Relaxed structures from a DFT study of interstitial F in SiC (P63mc)

They can include metastable forms and reference structures, such as a clean host or a free molecule. Learned potentials proposed many of the starting structures, and made any amorphous part.

A periodic cell (C80FSi80, charge -1), relaxed in r2SCAN:
161
Lattice="-6.1558 10.6621 0 7.6947 -2.6655 -10.0771 -12.3115 -5.3311 0" pbc="T T T"
Si -0.001 -5.331 -10.068
Si -7.693 -2.666 -10.073
Si -4.62 -2.668 -10.075
Si -1.537 -2.668 -10.074
Si 1.538 -2.666 -10.074
Si -9.233 0.002 -10.072
Si -6.159 -0.002 -10.075
Si -3.08 -0.002 -10.073
Si 0.001 0 -10.075
Si 3.079 0.001 -10.075
Si 6.155 -0.001 -10.075
Si -4.617 2.669 -10.073
Si -1.538 2.664 -10.074
Si 1.543 2.667 -10.074
Si -3.078 5.332 -10.074
C -10.85 2.622 -8.252
C -6.162 -5.329 -8.192
C -3.079 -5.244 -8.249
C -7.695 -2.666 -8.186
C -4.626 -2.656 -8.188
C -1.532 -2.65 -8.186
C 1.534 -2.663 -8.186
C 4.598 -2.664 -8.19
C -9.235 -0.003 -8.189
C -6.151 -0.011 -8.187
C -3.078 0 -8.185
C 0.001 0.005 -8.187
C 3.075 0.001 -8.187
C -7.621 2.622 -8.248
C -4.6 2.667 -8.186
C -1.536 2.661 -8.186
C 1.54 2.665 -8.186
C -6.152 5.335 -8.186
C -3.077 5.332 -8.186
C -0.008 5.316 -8.189
Si -4.598 -6.232 -7.555
Si -6.158 -3.561 -7.557
Si -0.003 -3.558 -7.556
Si -3.08 -3.534 -7.574
Si -7.701 -0.886 -7.557
Si -4.622 -0.891 -7.558
Si -1.536 -0.884 -7.557
Si 1.538 -0.887 -7.558
Si 4.619 -0.885 -7.558
Si -9.235 1.801 -7.554
Si -6.139 1.767 -7.573
Si -3.074 1.777 -7.557
Si 0.003 1.779 -7.557
Si 3.078 1.778 -7.558
Si -7.717 4.431 -7.553
Si -4.622 4.446 -7.555
Si -1.541 4.438 -7.558
Si 1.544 4.445 -7.557
Si -3.085 7.11 -7.558
Si -0.021 7.098 -7.576
F -9.236 3.556 -6.923
C -7.709 -6.216 -5.659
C -9.237 -3.554 -5.662
C -6.164 -3.549 -5.659
C -3.08 -3.547 -5.669
C -10.777 -0.9 -5.659
C -7.695 -0.895 -5.659
C -4.62 -0.889 -5.662
C -1.542 -0.887 -5.662
C 1.534 -0.884 -5.663
C -12.32 1.774 -5.671
C -6.15 1.774 -5.668
C -3.078 1.776 -5.663
C -0.003 1.774 -5.663
C -4.605 4.446 -5.657
C -1.537 4.441 -5.664
C -6.15 7.118 -5.659
C -3.08 7.11 -5.663
C -9.236 1.707 -5.615
C -10.837 4.478 -5.615
C -7.633 4.48 -5.614
Si -6.183 -5.317 -5.013
Si -7.695 -2.664 -5.04
Si -4.619 -2.667 -5.041
Si -1.541 -2.667 -5.043
Si -9.235 -0.029 -5.013
Si -6.159 0.001 -5.042
Si -3.082 -0.001 -5.042
Si -0.004 -0.001 -5.039
Si 3.072 0.002 -5.038
Si -10.78 2.662 -5.029
Si -7.69 2.663 -5.029
Si -4.618 2.667 -5.042
Si -1.54 2.666 -5.042
Si 1.535 2.661 -5.038
Si -9.235 5.338 -5.029
Si -6.129 5.348 -5.012
Si -3.072 5.332 -5.04
Si 0.002 5.332 -5.044
Si -4.616 8.001 -5.041
Si -1.538 7.998 -5.043
C -7.696 -2.666 -3.152
C -12.311 0 -3.153
C -3.082 -0.002 -3.154
C -0.004 -0.002 -3.152
C -13.849 2.665 -3.153
C -4.617 2.666 -3.15
C -1.542 2.666 -3.157
C -7.697 7.994 -3.153
C -4.615 7.996 -3.155
C -9.236 -5.33 -3.149
C -10.774 -2.668 -3.149
C -4.619 -2.667 -3.149
C -9.235 -0.014 -3.129
C -6.158 -0.001 -3.15
C -10.777 2.662 -3.137
C -7.691 2.663 -3.137
C -12.325 5.337 -3.129
C -9.234 5.334 -3.138
C -6.141 5.339 -3.127
C -3.074 5.333 -3.149
Si -10.776 -4.445 -2.514
Si -7.698 -4.437 -2.511
Si -12.315 -1.777 -2.524
Si -9.231 -1.783 -2.511
Si -6.157 -1.778 -2.518
Si -3.078 -1.779 -2.52
Si -13.847 0.889 -2.519
Si -10.772 0.884 -2.513
Si -7.696 0.885 -2.513
Si -4.619 0.888 -2.52
Si -1.544 0.89 -2.525
Si -15.389 3.551 -2.523
Si -12.314 3.556 -2.512
Si -9.234 3.553 -2.516
Si -6.153 3.556 -2.513
Si -3.078 3.555 -2.52
Si -10.775 6.22 -2.513
Si -7.691 6.219 -2.514
Si -4.608 6.223 -2.508
Si -6.155 8.879 -2.524
C -10.774 -4.444 -0.623
C -12.32 -1.773 -0.639
C -9.226 -1.776 -0.629
C -6.154 -1.776 -0.624
C -13.85 0.888 -0.626
C -10.773 0.886 -0.618
C -7.694 0.889 -0.62
C -4.62 0.889 -0.625
C -1.549 0.893 -0.64
C -15.388 3.545 -0.638
C -12.313 3.554 -0.617
C -9.234 3.553 -0.62
C -6.154 3.555 -0.619
C -3.08 3.555 -0.626
C -13.845 6.227 -0.629
C -10.77 6.221 -0.619
C -7.693 6.217 -0.62
C -4.611 6.22 -0.618
C -9.233 8.885 -0.624
C -6.156 8.874 -0.639
Si -10.774 -2.65 -0.014
Si -3.08 0.003 -0.001
Si -0.018 -0.01 -0.017
Si -15.376 5.322 -0.012
Si -7.693 7.994 0.001
